Relaxed structures: P63/mmc Mg(0001) on P63/mmc WB2(0001)

12 cells of Mg(0001) on 13 of WB2(0001), with [01-10] along [7-5-20]; the film is strained by −0.4% and −0.4% in the plane and +0.3% along its normal. The learned potential PET-MAD placed the film on the substrate, for up to three pairs of terminations. DFT then relaxed up to 6 Å on each side of the interface, with the rest of the substrate held and the rest of the film rigid, and the same atoms of each slab alone.

The interface (B104Mg60W52), relaxed in r2SCAN+rVV10:
216
Lattice="-3.0059 10.4126 0 -7.5146 -7.8094 0 0 0 38.4" pbc="T T F"
B -7.514 -6.076 6.646
B -6.011 -3.473 6.646
B -7.514 -0.87 6.646
B -4.508 -0.87 6.646
B -1.502 -0.87 6.646
B -9.017 1.734 6.646
B -6.011 1.734 6.646
B -3.005 1.734 6.646
B -7.514 4.337 6.646
B -4.508 4.337 6.646
B -1.502 4.337 6.646
B -6.011 6.94 6.646
B -3.005 6.94 6.646
B -6.01 -5.208 6.659
B -7.513 -2.605 6.659
B -4.507 -2.605 6.659
B -9.016 -0.002 6.659
B -6.01 -0.002 6.659
B -3.004 -0.002 6.659
B -10.519 2.602 6.659
B -7.513 2.602 6.659
B -4.507 2.602 6.659
B -1.501 2.602 6.659
B -6.01 5.205 6.659
B -3.004 5.205 6.659
B -4.507 7.808 6.659
W -7.511 -4.338 8.225
W -4.506 -4.337 8.225
W -9.014 -1.734 8.225
W -6.009 -1.734 8.225
W -3.003 -1.734 8.225
W -7.511 0.869 8.225
W -4.506 0.869 8.225
W -1.5 0.869 8.225
W -9.014 3.472 8.225
W -6.009 3.472 8.225
W -3.003 3.472 8.225
W -4.506 6.075 8.225
W -3.003 8.678 8.225
B -7.514 -6.075 9.813
B -6.011 -3.472 9.813
B -7.514 -0.868 9.813
B -4.508 -0.869 9.813
B -1.503 -0.868 9.813
B -9.017 1.735 9.813
B -6.011 1.735 9.813
B -3.006 1.735 9.813
B -7.514 4.338 9.813
B -4.508 4.338 9.813
B -1.503 4.338 9.813
B -6.011 6.941 9.813
B -3.006 6.941 9.813
B -7.515 -4.341 10.463
B -4.509 -4.341 10.463
B -9.018 -1.738 10.463
B -6.012 -1.738 10.463
B -3.006 -1.738 10.463
B -7.515 0.865 10.463
B -4.509 0.865 10.463
B -1.503 0.865 10.463
B -9.018 3.468 10.463
B -6.012 3.468 10.463
B -3.006 3.468 10.463
B -4.509 6.071 10.463
B -3.006 8.674 10.463
W -7.515 -6.074 12.024
W -6.012 -3.471 12.024
W -7.515 -0.868 12.024
W -4.509 -0.868 12.024
W -1.503 -0.868 12.024
W -9.018 1.735 12.024
W -6.012 1.735 12.024
W -3.006 1.735 12.024
W -7.515 4.339 12.024
W -4.509 4.339 12.024
W -1.503 4.339 12.024
W -6.012 6.942 12.024
W -3.006 6.942 12.024
B -6.012 -5.206 13.617
B -7.515 -4.339 13.617
B -4.509 -4.339 13.617
B -7.515 -2.603 13.617
B -4.509 -2.603 13.617
B -9.018 -1.735 13.617
B -6.012 -1.735 13.617
B -3.006 -1.735 13.617
B -9.018 0 13.617
B -6.012 0 13.617
B -3.006 0 13.617
B 0 0 13.617
B -7.515 0.868 13.617
B -4.509 0.868 13.617
B -1.503 0.868 13.617
B -7.515 2.603 13.617
B -4.509 2.603 13.617
B -1.503 2.603 13.617
B -9.018 3.471 13.617
B -6.012 3.471 13.617
B -3.006 3.471 13.617
B -6.012 5.206 13.617
B -3.006 5.206 13.617
B -4.509 6.074 13.617
B -4.509 7.809 13.617
B -3.006 8.677 13.617
W -7.499 -6.079 15.215
W -6.005 -3.465 15.205
W -7.524 -0.866 15.204
W -4.513 -0.85 15.216
W -1.505 -0.866 15.223
W -9.023 1.724 15.218
W -6.01 1.735 15.219
W -2.995 1.74 15.221
W -7.518 4.337 15.217
W -4.513 4.34 15.218
W -1.502 4.331 15.203
W -3.019 6.929 15.215
W -6.021 6.95 15.219
B -7.485 -4.339 16.816
B -4.516 -4.332 16.838
B -9.028 -1.761 16.816
B -6.02 -1.711 16.814
B -7.514 0.854 16.84
B -4.484 0.906 16.84
B -8.995 3.431 16.837
B -6.012 3.468 16.841
B -2.993 3.475 16.838
B -4.553 6.076 16.837
B -3.017 -1.699 16.858
B -1.465 0.865 16.86
B -3.027 8.648 16.859
B -7.448 -6.071 17.44
B -5.997 -3.435 17.428
B -7.545 -0.879 17.427
B -4.539 -0.808 17.439
B -1.476 4.312 17.431
B -3.037 6.88 17.439
B -1.5 -0.868 17.516
B -9.032 1.671 17.473
B -6.009 1.735 17.462
B -2.945 1.757 17.473
B -7.515 4.336 17.46
B -4.513 4.341 17.458
B -6.055 6.987 17.471
W -7.418 -4.32 18.94
W -9.043 -1.815 18.941
W -6.057 -1.669 18.939
W -4.569 -4.347 18.975
W -3.159 -1.609 18.98
W -7.478 0.808 18.975
W -1.318 0.942 18.981
W -4.437 0.966 18.977
W -8.966 3.359 18.971
W -6.013 3.471 18.978
W -2.983 3.542 18.972
W -4.628 6.079 18.971
W -3.032 8.48 18.979
Mg -6.424 -5.733 21.38
Mg -5.565 -3.028 21.376
Mg -8.121 -0.703 21.378
Mg -5.355 -0.101 21.383
Mg -2.573 0.532 21.413
Mg -10.259 1.945 21.412
Mg -7.327 2.355 21.397
Mg -4.381 2.87 21.399
Mg -1.342 3.73 21.366
Mg -6.296 5.164 21.404
Mg -3.242 5.831 21.382
Mg -5.203 7.903 21.409
Mg -7.523 -2.606 23.913
Mg -0.78 2.114 23.949
Mg -5.215 -4.735 24.022
Mg -4.475 -1.727 23.959
Mg -1.509 -0.874 24.032
Mg -6.828 0.456 24.021
Mg -6.023 3.464 24.03
Mg -3.013 4.273 24.017
Mg -2.294 7.404 23.955
Mg -3.845 1.275 24.055
Mg -8.997 2.668 24.05
Mg -5.218 6.449 24.056
Mg -6.517 -6.08 26.584
Mg -5.766 -3.043 26.584
Mg -2.76 -2.175 26.584
Mg -8.02 -0.874 26.584
Mg -5.014 -0.006 26.584
Mg -2.009 0.862 26.584
Mg -7.269 2.163 26.584
Mg -4.263 3.031 26.584
Mg -1.257 3.899 26.584
Mg -6.517 5.2 26.584
Mg -3.511 6.068 26.584
Mg -2.76 9.105 26.584
Mg -5.265 -4.78 29.186
Mg -7.519 -2.611 29.186
Mg -4.513 -1.743 29.186
Mg -1.507 -0.876 29.186
Mg -6.768 0.426 29.186
Mg -3.762 1.294 29.186
Mg -0.756 2.161 29.186
Mg -9.022 2.595 29.186
Mg -6.016 3.463 29.186
Mg -3.01 4.331 29.186
Mg -5.265 6.5 29.186
Mg -2.259 7.367 29.186
Mg -6.517 -6.081 31.808
Mg -5.766 -3.044 31.808
Mg -2.76 -2.176 31.808
Mg -8.02 -0.874 31.808
Mg -5.014 -0.007 31.808
Mg -2.009 0.861 31.808
Mg -7.269 2.163 31.808
Mg -4.263 3.03 31.808
Mg -1.257 3.898 31.808
Mg -6.517 5.2 31.808
Mg -3.511 6.067 31.808
Mg -2.76 9.104 31.808

The strained slab of P63/mmc Mg(0001) alone (Mg60), relaxed in r2SCAN+rVV10:
60
Lattice="-3.0059 10.4126 0 -7.5146 -7.8094 0 0 0 24" pbc="T T F"
Mg -6.506 -6.081 6.78
Mg -5.755 -3.044 6.78
Mg -2.749 -2.176 6.781
Mg -8.008 -0.872 6.78
Mg -5.003 -0.006 6.782
Mg -1.995 0.86 6.779
Mg -7.257 2.163 6.781
Mg -4.249 3.032 6.781
Mg -1.247 3.898 6.781
Mg -6.505 5.202 6.78
Mg -3.499 6.069 6.782
Mg -2.748 9.107 6.778
Mg -5.254 -4.777 9.402
Mg -7.506 -2.607 9.401
Mg -4.5 -1.741 9.401
Mg -1.493 -0.874 9.402
Mg -6.754 0.43 9.405
Mg -3.746 1.295 9.402
Mg -0.744 2.163 9.401
Mg -9.009 2.598 9.401
Mg -6.005 3.465 9.398
Mg -2.999 4.335 9.403
Mg -5.253 6.502 9.402
Mg -2.246 7.37 9.4
Mg -6.505 -6.081 11.997
Mg -5.754 -3.044 11.997
Mg -2.748 -2.176 11.997
Mg -8.008 -0.874 11.997
Mg -5.003 -0.007 11.997
Mg -1.997 0.861 11.997
Mg -7.257 2.163 11.997
Mg -4.251 3.03 11.997
Mg -1.245 3.898 11.997
Mg -6.505 5.2 11.997
Mg -3.499 6.067 11.997
Mg -2.748 9.104 11.997
Mg -5.253 -4.781 14.6
Mg -7.507 -2.612 14.6
Mg -4.501 -1.744 14.6
Mg -1.496 -0.876 14.6
Mg -6.756 0.425 14.6
Mg -3.75 1.293 14.6
Mg -0.744 2.161 14.6
Mg -9.01 2.594 14.6
Mg -6.004 3.462 14.6
Mg -2.998 4.33 14.6
Mg -5.253 6.499 14.6
Mg -2.247 7.367 14.6
Mg -6.505 -6.081 17.222
Mg -5.754 -3.044 17.222
Mg -2.748 -2.177 17.222
Mg -8.008 -0.875 17.222
Mg -5.002 -0.007 17.222
Mg -1.997 0.86 17.222
Mg -7.257 2.162 17.222
Mg -4.251 3.03 17.222
Mg -1.245 3.897 17.222
Mg -6.505 5.199 17.222
Mg -3.5 6.067 17.222
Mg -2.748 9.104 17.222

The interface (B104Mg60W52), relaxed in r2SCAN+rVV10:
216
Lattice="-3.0059 10.4126 0 -7.5146 -7.8094 0 0 0 38.4" pbc="T T F"
W -7.514 -6.073 6.971
W -6.011 -3.47 6.971
W -7.514 -0.867 6.971
W -4.508 -0.867 6.971
W -1.502 -0.867 6.971
W -9.017 1.737 6.971
W -6.011 1.737 6.971
W -3.005 1.737 6.971
W -7.514 4.34 6.971
W -4.508 4.34 6.971
W -1.502 4.34 6.971
W -6.011 6.943 6.971
W -3.005 6.943 6.971
B -7.513 -4.338 8.461
B -4.507 -4.338 8.461
B -9.016 -1.735 8.461
B -6.01 -1.735 8.461
B -3.004 -1.735 8.461
B -7.513 0.868 8.461
B -4.507 0.868 8.461
B -1.501 0.868 8.461
B -9.016 3.471 8.461
B -6.01 3.471 8.461
B -3.004 3.471 8.461
B -4.507 6.074 8.461
B -3.004 8.677 8.461
B -7.514 -6.074 9.107
B -6.011 -3.47 9.107
B -7.514 -0.867 9.107
B -4.508 -0.867 9.107
B -1.502 -0.867 9.107
B -9.017 1.736 9.107
B -6.011 1.736 9.107
B -3.005 1.736 9.107
B -7.514 4.339 9.107
B -4.508 4.339 9.107
B -1.502 4.339 9.107
B -6.011 6.942 9.107
B -3.005 6.942 9.107
W -7.514 -4.339 10.7
W -4.508 -4.339 10.7
W -9.017 -1.736 10.7
W -6.011 -1.736 10.7
W -3.005 -1.736 10.7
W -7.514 0.867 10.7
W -4.508 0.867 10.7
W -1.502 0.867 10.7
W -9.017 3.471 10.7
W -6.011 3.471 10.7
W -3.005 3.471 10.7
W -4.508 6.074 10.7
W -3.005 8.677 10.7
B -7.515 -6.074 12.275
B -6.012 -5.206 12.275
B -6.012 -3.471 12.275
B -7.515 -2.603 12.275
B -4.509 -2.603 12.275
B -7.515 -0.868 12.275
B -4.509 -0.868 12.275
B -1.503 -0.868 12.275
B -9.018 0 12.275
B -6.012 0 12.275
B -3.006 0 12.275
B 0 0 12.275
B -9.018 1.735 12.275
B -6.012 1.735 12.275
B -3.006 1.735 12.275
B -7.515 2.603 12.275
B -4.509 2.603 12.275
B -1.503 2.603 12.275
B -7.515 4.339 12.275
B -4.509 4.339 12.275
B -1.503 4.339 12.275
B -6.012 5.206 12.275
B -3.006 5.206 12.275
B -6.012 6.942 12.275
B -3.006 6.942 12.275
B -4.509 7.809 12.275
W -7.515 -4.339 13.868
W -4.509 -4.339 13.868
W -9.018 -1.735 13.868
W -6.012 -1.735 13.868
W -3.006 -1.735 13.868
W -7.515 0.868 13.868
W -4.509 0.868 13.868
W -1.503 0.868 13.868
W -9.018 3.471 13.868
W -6.012 3.471 13.868
W -3.006 3.471 13.868
W -4.509 6.074 13.868
W -3.006 8.677 13.868
B -7.52 -6.076 15.464
B -6.017 -3.473 15.464
B -7.519 -0.871 15.463
B -4.513 -0.87 15.462
B -1.507 -0.87 15.464
B -9.022 1.732 15.461
B -6.016 1.733 15.461
B -3.01 1.734 15.462
B -7.52 4.336 15.461
B -4.513 4.337 15.462
B -1.506 4.337 15.465
B -6.017 6.941 15.463
B -3.01 6.94 15.464
B -7.518 -4.342 16.101
B -4.513 -4.339 16.098
B -9.023 -1.739 16.098
B -6.015 -1.739 16.098
B -3.007 -1.738 16.097
B -7.519 0.864 16.093
B -4.511 0.865 16.094
B -1.504 0.864 16.098
B -9.022 3.468 16.098
B -6.016 3.469 16.094
B -3.009 3.469 16.1
B -4.514 6.074 16.098
B -3.01 8.673 16.097
W -4.508 -0.871 17.65
W -9.022 1.73 17.649
W -3.008 1.737 17.649
W -7.516 4.337 17.649
W -7.519 -6.074 17.651
W -6.011 -3.479 17.651
W -7.518 -0.869 17.651
W -1.505 -0.873 17.652
W -6.011 1.735 17.656
W -4.512 4.343 17.651
W -1.504 4.342 17.654
W -6.014 6.941 17.653
W -3.016 6.94 17.655
B -6.008 -5.206 19.283
B -7.515 -4.338 19.311
B -4.507 -4.34 19.298
B -7.518 -2.599 19.283
B -4.513 -2.602 19.297
B -9.018 -1.73 19.3
B -6.019 -1.727 19.291
B -3.011 -1.736 19.286
B -9.015 0.01 19.286
B -6.018 0.012 19.265
B -3.014 -0.004 19.285
B -7.51 0.879 19.274
B -4.52 0.867 19.272
B -1.508 0.866 19.293
B -10.517 2.605 19.292
B -7.5 2.603 19.265
B -4.517 2.59 19.269
B -1.506 2.599 19.282
B -9.009 3.472 19.288
B -6.006 3.462 19.276
B -3.01 3.462 19.291
B -6.006 5.199 19.291
B -3.007 5.202 19.302
B -4.509 6.071 19.292
B -4.509 7.809 19.319
B -3.006 8.682 19.286
Mg -7.491 -6.065 21.13
Mg -6.031 -3.455 21.129
Mg -1.514 -0.879 21.131
Mg -7.548 -0.752 21.09
Mg -4.618 -0.84 21.091
Mg -3.086 1.645 21.093
Mg -8.931 1.822 21.093
Mg -4.483 4.218 21.094
Mg -7.401 4.317 21.092
Mg -1.514 4.312 21.13
Mg -5.994 6.932 21.13
Mg -3.007 6.958 21.129
Mg -6.012 1.745 23.278
Mg -7.517 -4.337 23.73
Mg -4.506 -3.465 23.742
Mg -0.749 0.439 23.748
Mg -2.257 5.642 23.745
Mg -4.506 7.815 23.73
Mg -6.662 -1.329 23.767
Mg -3.675 -0.363 23.768
Mg -8.994 0.77 23.77
Mg -3.032 2.706 23.767
Mg -8.343 3.848 23.769
Mg -5.365 4.809 23.768
Mg -7.03 -6.066 26.282
Mg -6.278 -3.029 26.282
Mg -3.273 -2.161 26.282
Mg -8.533 -0.859 26.282
Mg -5.527 0.008 26.282
Mg -2.521 0.876 26.282
Mg -7.781 2.178 26.282
Mg -4.776 3.045 26.282
Mg -1.77 3.913 26.282
Mg -7.03 5.215 26.282
Mg -4.024 6.082 26.282
Mg -3.273 9.119 26.282
Mg -7.529 -4.33 28.884
Mg -4.523 -3.463 28.884
Mg -6.777 -1.293 28.884
Mg -3.771 -0.426 28.884
Mg -0.766 0.442 28.884
Mg -9.032 0.876 28.884
Mg -6.026 1.744 28.884
Mg -3.02 2.611 28.884
Mg -8.28 3.913 28.884
Mg -5.274 4.781 28.884
Mg -2.268 5.648 28.884
Mg -4.523 7.818 28.884
Mg -7.029 -6.066 31.506
Mg -6.278 -3.029 31.506
Mg -3.272 -2.161 31.506
Mg -8.532 -0.859 31.506
Mg -5.526 0.008 31.506
Mg -2.521 0.876 31.506
Mg -7.781 2.178 31.506
Mg -4.775 3.045 31.506
Mg -1.769 3.913 31.506
Mg -7.029 5.215 31.506
Mg -4.023 6.082 31.506
Mg -3.272 9.119 31.506
